Relaxed structures: amorphous Hf0.9Lu0.1O1.95 on GaN

The learned potential PET-MAD made the insulator by melting and quenching. DFT then relaxed each cell, the stacks only partly.

A periodic stack with two interfaces, and hydrogen caps where the channel is cut (Ga120H18Hf32Lu4N120O79), relaxed in r2SCAN:
373
Lattice="9.5674 5.5237 0 -9.5674 5.5237 0 0 0 44.3641" pbc="T T T"
Ga 1.663 2.793 0.011
Ga -3.139 5.51 0.014
Ga 3.263 5.502 0.041
Ga 0.066 5.553 0.148
Ga -4.646 8.294 0.075
Ga -1.508 8.296 0.115
N -3.132 1.873 0.559
N 0.051 1.857 0.584
N -7.941 4.625 0.616
N -4.775 4.619 0.629
N 4.886 4.629 0.641
N -6.297 7.395 0.607
N 3.243 7.385 0.59
N -1.534 4.603 0.673
N 1.669 4.615 0.698
N -3.093 7.337 0.685
N 0.092 7.401 0.701
N -1.522 10.152 0.657
Ga -3.182 1.845 2.552
Ga 0.003 1.841 2.561
Ga -7.973 4.608 2.568
Ga -4.79 4.605 2.575
Ga -1.592 4.597 2.605
Ga 1.607 4.601 2.621
Ga 4.802 4.61 2.591
Ga 7.983 4.615 2.591
Ga -6.369 7.364 2.575
Ga -3.177 7.356 2.619
Ga 0.015 7.375 2.629
Ga 3.194 7.373 2.571
N 0 0 3.237
N -4.784 2.762 3.237
N -1.595 2.762 3.237
N 1.595 2.762 3.237
N 4.784 2.762 3.237
N -6.378 5.524 3.237
N -3.189 5.524 3.237
N 0 5.524 3.237
N 3.189 5.524 3.237
N 6.378 5.524 3.237
N -1.595 8.286 3.237
N 1.595 8.286 3.237
Ga 0 0 5.194
Ga -4.784 2.762 5.194
Ga -1.595 2.762 5.194
Ga 1.595 2.762 5.194
Ga 4.784 2.762 5.194
Ga -6.378 5.524 5.194
Ga -3.189 5.524 5.194
Ga 0 5.524 5.194
Ga 3.189 5.524 5.194
Ga 6.378 5.524 5.194
Ga -1.595 8.286 5.194
Ga 1.595 8.286 5.194
N -3.189 1.841 5.835
N 0 1.841 5.835
N 3.189 1.841 5.835
N -7.973 4.603 5.835
N -4.784 4.603 5.835
N -1.595 4.603 5.835
N 1.595 4.603 5.835
N 4.784 4.603 5.835
N 7.973 4.603 5.835
N -3.189 7.365 5.835
N 0 7.365 5.835
N 3.189 7.365 5.835
Ga -3.189 1.841 7.791
Ga 0 1.841 7.791
Ga 3.189 1.841 7.791
Ga -7.973 4.603 7.791
Ga -4.784 4.603 7.791
Ga -1.595 4.603 7.791
Ga 1.595 4.603 7.791
Ga 4.784 4.603 7.791
Ga 7.973 4.603 7.791
Ga -3.189 7.365 7.791
Ga 0 7.365 7.791
Ga 3.189 7.365 7.791
N 0 0 8.432
N -4.784 2.762 8.432
N -1.595 2.762 8.432
N 1.595 2.762 8.432
N 4.784 2.762 8.432
N -6.378 5.524 8.432
N -3.189 5.524 8.432
N 0 5.524 8.432
N 3.189 5.524 8.432
N 6.378 5.524 8.432
N -1.595 8.286 8.432
N 1.595 8.286 8.432
Ga 0 0 10.389
Ga -4.784 2.762 10.389
Ga -1.595 2.762 10.389
Ga 1.595 2.762 10.389
Ga 4.784 2.762 10.389
Ga -6.378 5.524 10.389
Ga -3.189 5.524 10.389
Ga 0 5.524 10.389
Ga 3.189 5.524 10.389
Ga 6.378 5.524 10.389
Ga -1.595 8.286 10.389
Ga 1.595 8.286 10.389
N -3.189 1.841 11.029
N 0 1.841 11.029
N 3.189 1.841 11.029
N -7.973 4.603 11.029
N -4.784 4.603 11.029
N -1.595 4.603 11.029
N 1.595 4.603 11.029
N 4.784 4.603 11.029
N 7.973 4.603 11.029
N -3.189 7.365 11.029
N 0 7.365 11.029
N 3.189 7.365 11.029
H -3.189 1.841 12.049
H 0 1.841 12.049
H 3.189 1.841 12.049
H -7.973 4.603 12.049
H -1.595 4.603 12.049
H 4.784 4.603 12.049
H -3.189 7.365 12.049
H 0 7.365 12.049
H 3.189 7.365 12.049
H -3.189 1.841 16.009
H 0 1.841 16.009
H 3.189 1.841 16.009
H -7.973 4.603 16.009
H -1.595 4.603 16.009
H 4.784 4.603 16.009
H -3.189 7.365 16.009
H 0 7.365 16.009
H 3.189 7.365 16.009
N -3.189 1.841 17.029
N 0 1.841 17.029
N 3.189 1.841 17.029
N -7.973 4.603 17.029
N -4.784 4.603 17.029
N -1.595 4.603 17.029
N 1.595 4.603 17.029
N 4.784 4.603 17.029
N 7.973 4.603 17.029
N -3.189 7.365 17.029
N 0 7.365 17.029
N 3.189 7.365 17.029
Ga 0 0 17.669
Ga -4.784 2.762 17.669
Ga -1.595 2.762 17.669
Ga 1.595 2.762 17.669
Ga 4.784 2.762 17.669
Ga -6.378 5.524 17.669
Ga -3.189 5.524 17.669
Ga 0 5.524 17.669
Ga 3.189 5.524 17.669
Ga 6.378 5.524 17.669
Ga -1.595 8.286 17.669
Ga 1.595 8.286 17.669
N 0 0 19.626
N -4.784 2.762 19.626
N -1.595 2.762 19.626
N 1.595 2.762 19.626
N 4.784 2.762 19.626
N -6.378 5.524 19.626
N -3.189 5.524 19.626
N 0 5.524 19.626
N 3.189 5.524 19.626
N 6.378 5.524 19.626
N -1.595 8.286 19.626
N 1.595 8.286 19.626
Ga -3.189 1.841 20.266
Ga 0 1.841 20.266
Ga 3.189 1.841 20.266
Ga -7.973 4.603 20.266
Ga -4.784 4.603 20.266
Ga -1.595 4.603 20.266
Ga 1.595 4.603 20.266
Ga 4.784 4.603 20.266
Ga 7.973 4.603 20.266
Ga -3.189 7.365 20.266
Ga 0 7.365 20.266
Ga 3.189 7.365 20.266
N -3.189 1.841 22.223
N 0 1.841 22.223
N 3.189 1.841 22.223
N -7.973 4.603 22.223
N -4.784 4.603 22.223
N -1.595 4.603 22.223
N 1.595 4.603 22.223
N 4.784 4.603 22.223
N 7.973 4.603 22.223
N -3.189 7.365 22.223
N 0 7.365 22.223
N 3.189 7.365 22.223
Ga 0 0 22.863
Ga -4.784 2.762 22.863
Ga -1.595 2.762 22.863
Ga 1.595 2.762 22.863
Ga 4.784 2.762 22.863
Ga -6.378 5.524 22.863
Ga -3.189 5.524 22.863
Ga 0 5.524 22.863
Ga 3.189 5.524 22.863
Ga 6.378 5.524 22.863
Ga -1.595 8.286 22.863
Ga 1.595 8.286 22.863
N 0 0 24.82
N -4.784 2.762 24.82
N -1.595 2.762 24.82
N 1.595 2.762 24.82
N 4.784 2.762 24.82
N -6.378 5.524 24.82
N -3.189 5.524 24.82
N 0 5.524 24.82
N 3.189 5.524 24.82
N 6.378 5.524 24.82
N -1.595 8.286 24.82
N 1.595 8.286 24.82
Ga 3.188 1.841 25.446
Ga -0.019 1.831 25.47
Ga -7.982 4.613 25.471
Ga -4.792 4.598 25.469
Ga -1.602 4.597 25.457
Ga 1.593 4.598 25.468
Ga 4.783 4.609 25.475
Ga 7.962 4.604 25.496
Ga -3.2 7.365 25.469
Ga -0.017 7.37 25.473
Ga 3.19 7.361 25.455
Ga 6.371 7.357 25.48
N -0.104 1.801 27.406
N 3.144 1.838 27.376
N -4.845 4.577 27.425
N -1.651 4.583 27.397
N 1.547 4.573 27.425
N 4.734 4.615 27.434
N -3.28 7.347 27.417
N 3.144 7.345 27.389
N 6.313 7.329 27.434
N -0.086 7.375 27.445
N 1.543 10.145 27.426
N 7.893 4.585 27.455
Ga 1.513 2.707 28.013
Ga 4.69 2.782 28.039
Ga -3.248 5.491 28.024
Ga -0.061 5.503 28.014
Ga -6.427 5.551 28.035
Ga 1.544 8.287 27.978
Ga -1.667 2.744 28.067
Ga 3.13 5.518 28.057
Ga 6.31 5.509 28.133
Ga 9.505 5.505 28.13
Ga -1.713 8.268 28.1
Ga 4.734 8.254 28.066
O 1.403 2.163 29.719
O -0.086 5.489 29.841
O 1.756 8.199 29.802
O -1.958 2.833 29.886
O 4.535 2.88 29.906
O -6.393 5.529 29.919
O 3.105 5.528 29.92
O -3.227 5.573 29.88
O -2.201 8.317 29.94
O 4.712 8.262 29.94
O -0.271 10.654 29.927
O 6.22 5.521 30.071
Hf -6.454 3.73 30.866
Hf -3.729 7.203 30.948
Lu 1.411 6.394 31.035
Lu -1.558 4.667 31.127
Hf -1.656 9.983 31.067
Hf -3.228 1.935 31.231
Hf 2.221 1.487 31.284
Hf 4.24 4.651 31.364
O 2.774 3.328 31.811
O 5.688 3.385 32.312
O -7.428 5.084 32.295
O 7.718 6.111 32.263
O -2.426 6.373 32.255
O 5.009 6.359 32.326
O 2.08 8.031 32.297
O 0.615 2.308 32.438
O -5.103 3.48 32.395
O -5.235 6.599 32.398
O -0.695 8.783 32.37
O -2.2 3.096 32.52
O 2.717 5.614 32.649
O 0.041 5.327 32.672
Hf 1.557 3.979 33.411
Hf 3.657 7.328 33.507
Hf 0.853 9.43 33.486
Hf -0.912 1.828 33.646
Hf -1.225 6.761 33.8
Hf -5.612 4.904 33.882
Hf -4.583 7.816 34.059
O 3.445 3.615 34.186
O 0.058 0.051 34.377
O 0.287 7.803 34.559
O 2.605 9.036 34.596
O -3.964 5.782 34.685
O -6.62 6.339 34.819
O -2.603 8.047 34.769
O 0.782 2.622 34.91
O -4.504 3.093 34.909
O -1.672 2.95 35.241
O 3.844 6.309 35.269
O 1.393 5.055 35.366
O -1.267 5.589 35.41
Hf -3.068 4.311 35.852
Hf -8.276 6.212 36.044
O 4.793 2.983 36.082
Hf 3.355 4.436 36.064
Hf -0.032 3.816 36.489
Lu 0.627 7.038 36.472
Hf 4.262 7.77 36.718
Hf -2.941 8.26 36.8
O 0.492 10.072 37.015
O -4.829 4.197 37.18
O 0.225 1.918 37.334
O 2.035 3.69 37.466
O -1.888 4.271 37.524
O 2.425 7.252 37.527
O -6.939 6.255 37.613
O 5.859 7.16 37.552
O -1.059 7.742 37.641
O 7.004 4.427 37.752
O 4.155 5.162 37.783
O -3.564 6.655 37.833
O 0.32 5.485 37.999
Hf -0.564 9.648 38.617
Hf -5.322 5.444 38.751
Hf 2.359 5.557 38.786
Hf -1.847 5.876 38.772
Hf 1.596 2.033 38.909
Hf 5.832 5.812 39.036
O -3.529 4.925 39.749
O -8.927 5.792 39.76
O 3.989 6.578 39.809
O -6.228 6.968 39.926
O 2.151 3.856 40.003
O -6.281 4.154 39.961
O 7.711 5.049 40.031
O 0.49 8.764 40.132
O -0.043 2.627 40.178
O 5.189 4.11 40.247
O -1.934 7.717 40.172
O -2.894 1.849 40.316
O -0.982 5.315 40.499
O 1.52 6.241 40.58
Hf -1.098 1.12 41.1
Hf -7.796 4.716 41.177
Lu 3.642 2.981 41.341
Hf -3.206 3.714 41.334
Hf 0.569 4.206 41.311
Hf -0.26 7.225 41.284
Hf -2.805 9.207 41.418
Hf 3.266 7.135 41.531
O 0.138 0.082 42.408
O -4.763 2.751 42.387
O -1.437 2.882 42.382
O 1.729 8.358 42.403
O 1.751 3.089 42.549
O 6.915 5.446 42.479
O -6.604 5.603 42.488
O -3.163 5.138 42.62
O 3.434 5.517 42.559
O -1.309 8.297 42.644
O -4.243 8.37 42.626
O 0.18 5.696 42.706
Ga -4.732 2.806 44.314
Ga -1.524 2.81 44.298
Ga -9.516 5.534 44.28
Ga 6.482 5.541 44.284
Ga -6.348 5.55 44.282
Ga 1.643 8.323 44.347

A periodic stack with two interfaces, and hydrogen caps where the channel is cut (Ga120H18Hf32Lu4N120O79), relaxed in r2SCAN:
373
Lattice="9.5674 5.5237 0 -9.5674 5.5237 0 0 0 46.1495" pbc="T T T"
Ga 1.606 2.783 0.024
Ga -9.546 5.518 0.03
Ga -3.198 5.52 0.035
Ga 0.012 5.526 0.043
Ga 3.206 5.529 0.02
Ga -6.347 5.557 0.045
Ga -1.561 8.289 0.003
Ga 1.609 8.288 0.012
N 0.006 1.845 0.62
N 3.214 1.894 0.645
N -7.945 4.627 0.648
N -1.593 4.594 0.619
N 4.824 4.628 0.62
N -3.171 7.371 0.619
N 3.195 7.37 0.637
N -1.573 10.127 0.626
N -3.181 1.84 0.651
N -4.779 4.607 0.65
N 1.589 4.606 0.671
N 0.006 7.358 0.66
Ga -0.001 1.844 2.586
Ga 3.195 1.854 2.592
Ga -7.969 4.606 2.596
Ga -4.784 4.601 2.598
Ga -1.594 4.599 2.587
Ga 1.594 4.603 2.607
Ga 4.792 4.606 2.576
Ga 7.972 4.604 2.587
Ga -3.188 7.368 2.581
Ga 0 7.365 2.6
Ga 3.191 7.367 2.586
Ga 6.378 7.362 2.586
N 0 0 3.237
N -4.784 2.762 3.237
N -1.595 2.762 3.237
N 1.595 2.762 3.237
N 4.784 2.762 3.237
N -6.378 5.524 3.237
N -3.189 5.524 3.237
N 0 5.524 3.237
N 3.189 5.524 3.237
N 6.378 5.524 3.237
N -1.595 8.286 3.237
N 1.595 8.286 3.237
Ga 0 0 5.194
Ga -4.784 2.762 5.194
Ga -1.595 2.762 5.194
Ga 1.595 2.762 5.194
Ga 4.784 2.762 5.194
Ga -6.378 5.524 5.194
Ga -3.189 5.524 5.194
Ga 0 5.524 5.194
Ga 3.189 5.524 5.194
Ga 6.378 5.524 5.194
Ga -1.595 8.286 5.194
Ga 1.595 8.286 5.194
N -3.189 1.841 5.834
N 0 1.841 5.834
N 3.189 1.841 5.834
N -7.973 4.603 5.834
N -4.784 4.603 5.834
N -1.595 4.603 5.834
N 1.595 4.603 5.834
N 4.784 4.603 5.834
N 7.973 4.603 5.834
N -3.189 7.365 5.834
N 0 7.365 5.834
N 3.189 7.365 5.834
Ga -3.189 1.841 7.791
Ga 0 1.841 7.791
Ga 3.189 1.841 7.791
Ga -7.973 4.603 7.791
Ga -4.784 4.603 7.791
Ga -1.595 4.603 7.791
Ga 1.595 4.603 7.791
Ga 4.784 4.603 7.791
Ga 7.973 4.603 7.791
Ga -3.189 7.365 7.791
Ga 0 7.365 7.791
Ga 3.189 7.365 7.791
N 0 0 8.432
N -4.784 2.762 8.432
N -1.595 2.762 8.432
N 1.595 2.762 8.432
N 4.784 2.762 8.432
N -6.378 5.524 8.432
N -3.189 5.524 8.432
N 0 5.524 8.432
N 3.189 5.524 8.432
N 6.378 5.524 8.432
N -1.595 8.286 8.432
N 1.595 8.286 8.432
Ga 0 0 10.389
Ga -4.784 2.762 10.389
Ga -1.595 2.762 10.389
Ga 1.595 2.762 10.389
Ga 4.784 2.762 10.389
Ga -6.378 5.524 10.389
Ga -3.189 5.524 10.389
Ga 0 5.524 10.389
Ga 3.189 5.524 10.389
Ga 6.378 5.524 10.389
Ga -1.595 8.286 10.389
Ga 1.595 8.286 10.389
N -3.189 1.841 11.029
N 0 1.841 11.029
N 3.189 1.841 11.029
N -7.973 4.603 11.029
N -4.784 4.603 11.029
N -1.595 4.603 11.029
N 1.595 4.603 11.029
N 4.784 4.603 11.029
N 7.973 4.603 11.029
N -3.189 7.365 11.029
N 0 7.365 11.029
N 3.189 7.365 11.029
H -3.189 1.841 12.049
H 0 1.841 12.049
H 3.189 1.841 12.049
H -7.973 4.603 12.049
H -1.595 4.603 12.049
H 4.784 4.603 12.049
H -3.189 7.365 12.049
H 0 7.365 12.049
H 3.189 7.365 12.049
H -3.189 1.841 16.009
H 0 1.841 16.009
H 3.189 1.841 16.009
H -7.973 4.603 16.009
H -1.595 4.603 16.009
H 4.784 4.603 16.009
H -3.189 7.365 16.009
H 0 7.365 16.009
H 3.189 7.365 16.009
N -3.189 1.841 17.029
N 0 1.841 17.029
N 3.189 1.841 17.029
N -7.973 4.603 17.029
N -4.784 4.603 17.029
N -1.595 4.603 17.029
N 1.595 4.603 17.029
N 4.784 4.603 17.029
N 7.973 4.603 17.029
N -3.189 7.365 17.029
N 0 7.365 17.029
N 3.189 7.365 17.029
Ga 0 0 17.669
Ga -4.784 2.762 17.669
Ga -1.595 2.762 17.669
Ga 1.595 2.762 17.669
Ga 4.784 2.762 17.669
Ga -6.378 5.524 17.669
Ga -3.189 5.524 17.669
Ga 0 5.524 17.669
Ga 3.189 5.524 17.669
Ga 6.378 5.524 17.669
Ga -1.595 8.286 17.669
Ga 1.595 8.286 17.669
N 0 0 19.626
N -4.784 2.762 19.626
N -1.595 2.762 19.626
N 1.595 2.762 19.626
N 4.784 2.762 19.626
N -6.378 5.524 19.626
N -3.189 5.524 19.626
N 0 5.524 19.626
N 3.189 5.524 19.626
N 6.378 5.524 19.626
N -1.595 8.286 19.626
N 1.595 8.286 19.626
Ga -3.189 1.841 20.266
Ga 0 1.841 20.266
Ga 3.189 1.841 20.266
Ga -7.973 4.603 20.266
Ga -4.784 4.603 20.266
Ga -1.595 4.603 20.266
Ga 1.595 4.603 20.266
Ga 4.784 4.603 20.266
Ga 7.973 4.603 20.266
Ga -3.189 7.365 20.266
Ga 0 7.365 20.266
Ga 3.189 7.365 20.266
N -3.189 1.841 22.223
N 0 1.841 22.223
N 3.189 1.841 22.223
N -7.973 4.603 22.223
N -4.784 4.603 22.223
N -1.595 4.603 22.223
N 1.595 4.603 22.223
N 4.784 4.603 22.223
N 7.973 4.603 22.223
N -3.189 7.365 22.223
N 0 7.365 22.223
N 3.189 7.365 22.223
Ga 0 0 22.863
Ga -4.784 2.762 22.863
Ga -1.595 2.762 22.863
Ga 1.595 2.762 22.863
Ga 4.784 2.762 22.863
Ga -6.378 5.524 22.863
Ga -3.189 5.524 22.863
Ga 0 5.524 22.863
Ga 3.189 5.524 22.863
Ga 6.378 5.524 22.863
Ga -1.595 8.286 22.863
Ga 1.595 8.286 22.863
N 0 0 24.82
N -4.784 2.762 24.82
N -1.595 2.762 24.82
N 1.595 2.762 24.82
N 4.784 2.762 24.82
N -6.378 5.524 24.82
N -3.189 5.524 24.82
N 0 5.524 24.82
N 3.189 5.524 24.82
N 6.378 5.524 24.82
N -1.595 8.286 24.82
N 1.595 8.286 24.82
Ga -3.187 1.849 25.467
Ga -0.003 1.845 25.486
Ga 3.178 1.835 25.465
Ga -4.784 4.611 25.469
Ga -1.588 4.597 25.489
Ga 1.579 4.599 25.467
Ga 4.782 4.601 25.467
Ga -3.187 7.359 25.451
Ga 0.003 7.364 25.479
Ga 3.19 7.374 25.457
Ga -1.587 10.124 25.465
Ga 1.588 10.123 25.479
N -3.198 1.849 27.422
N -0.017 1.846 27.427
N -4.787 4.617 27.418
N 1.552 4.61 27.408
N -6.414 7.334 27.396
N -3.194 7.339 27.381
N -0.005 7.367 27.421
N 3.195 7.381 27.403
N -1.59 10.123 27.417
N 1.565 10.106 27.433
N -1.586 4.577 27.452
N 4.769 4.594 27.454
Ga -4.787 2.776 28.049
Ga -3.183 5.519 28.047
Ga 3.127 5.54 27.957
Ga 6.401 5.532 27.99
Ga -4.806 8.198 27.993
Ga -0.004 0.01 28.073
Ga -1.59 2.739 28.119
Ga 1.584 2.774 28.116
Ga -6.4 5.506 28.058
Ga -0.021 5.536 28.115
Ga -1.614 8.278 28.054
Ga 1.58 8.269 28.083
O 3.096 5.47 29.848
O -1.753 8.109 29.843
O -4.845 8.245 29.826
O -0.102 0.191 29.924
O 1.619 2.758 29.898
O -4.764 3.035 29.897
O -6.584 5.302 29.891
O -2.957 5.402 29.899
O 6.365 5.465 29.891
O 1.846 8.081 29.913
O -1.849 2.548 29.982
O -0.021 5.751 29.964
Hf 4.71 4.496 30.476
Lu 1.722 1.114 31.072
Hf -3.178 3.729 31.086
Hf 7.999 6.243 31.145
Hf -1.746 6.663 31.094
Hf 3.145 9.142 31.052
Hf 1.58 6.228 31.178
O 3.282 7.24 32.101
O -0.005 7.323 32.101
O -3.139 1.878 32.205
O -4.824 4.585 32.153
O -1.787 4.708 32.173
O 1.675 9.988 32.226
O -0.075 1.563 32.326
O -3.323 7.368 32.346
O -1.599 10.048 32.302
O 4.93 4.676 32.403
O 1.454 4.772 32.43
Lu -0.148 3.629 32.956
O -6.804 7.026 33.006
Hf 0.133 9.076 33.111
Hf 4.94 6.671 33.282
Hf -4.846 6.275 33.368
Hf -3.16 9.188 33.531
O -1.462 8.463 34.403
Hf 1.336 1.011 34.515
O 4.558 8.071 34.541
O 6.097 5.466 34.566
O -4.394 8.056 34.662
O 1.296 8.268 34.672
O 0.121 10.54 34.716
O -3.707 5.583 34.816
O 0.073 2.655 34.873
O -6.416 5.414 34.92
Hf 3.008 8.995 35.354
O 3.988 5.142 36.155
Hf -3.771 6.926 36.241
Hf -0.566 8.9 36.155
O 1.36 1.301 36.571
Hf 5.939 5.631 36.682
O -1.847 7.197 36.702
Hf -0.235 2.649 36.932
O -1.637 4.195 36.874
O 7.504 4.438 36.861
O -2.57 1.791 36.979
O 1.975 9.74 37.008
O 1.126 4.13 37.114
O 4.087 8.163 37.127
O -5.575 7.796 37.221
O -4.553 5.379 37.332
O 0.593 7.739 37.423
Hf -3.535 3.569 37.455
Lu -0.324 5.809 37.493
Hf 3.18 4.137 37.581
Hf -6.608 5.937 37.673
Hf 2.4 8.15 38.348
O 4.933 5.147 38.498
O 2.203 6.101 38.841
O -0.177 2.67 39.147
O -6.249 4.363 39.198
O -7.473 6.618 39.234
O -3.056 3.683 39.296
O -0.681 5.536 39.543
O 2.932 3.789 39.704
O 1.541 8.207 40.248
Hf 4.091 5.496 40.337
Hf 1.579 2.494 40.431
Hf -1.43 3.734 40.385
O 4.112 7.512 40.426
Hf 0.971 6.241 40.531
Hf -6.283 3.696 41.001
O 0.571 4.166 41.417
O 5.278 4.71 41.66
O 2.489 5.699 41.741
O -2.477 2.297 41.76
O 0.221 1.534 41.938
O 2.931 1.864 41.952
O -1.975 4.853 42.02
O -4.794 4.58 42.054
O -0.057 7.232 42.085
O -7.785 4.617 42.211
O -3.025 7.495 42.214
O -1.418 10.127 42.259
Lu -4.834 6.599 42.917
Hf -1.476 1.024 42.959
Hf 6.352 3.865 43.029
Hf 0.254 9.061 42.99
Hf -3.335 3.602 43.136
Hf -1.581 6.416 43.143
Hf -7.878 6.464 43.246
Hf 1.589 4.649 43.323
O 0.081 0.052 44.269
O -1.733 2.635 44.269
O -4.621 2.827 44.339
O 1.516 2.802 44.276
O -3.15 5.474 44.281
O -0.003 5.465 44.289
O 6.678 5.513 44.258
O -1.477 8.266 44.263
O -4.519 8.36 44.27
O 3.011 5.315 44.393
O -6.303 5.896 44.378
O 1.376 8.401 44.386
Ga -1.603 2.748 46.124
Ga 4.807 2.8 46.103
Ga 6.407 5.555 46.106
Ga 4.783 8.276 46.132
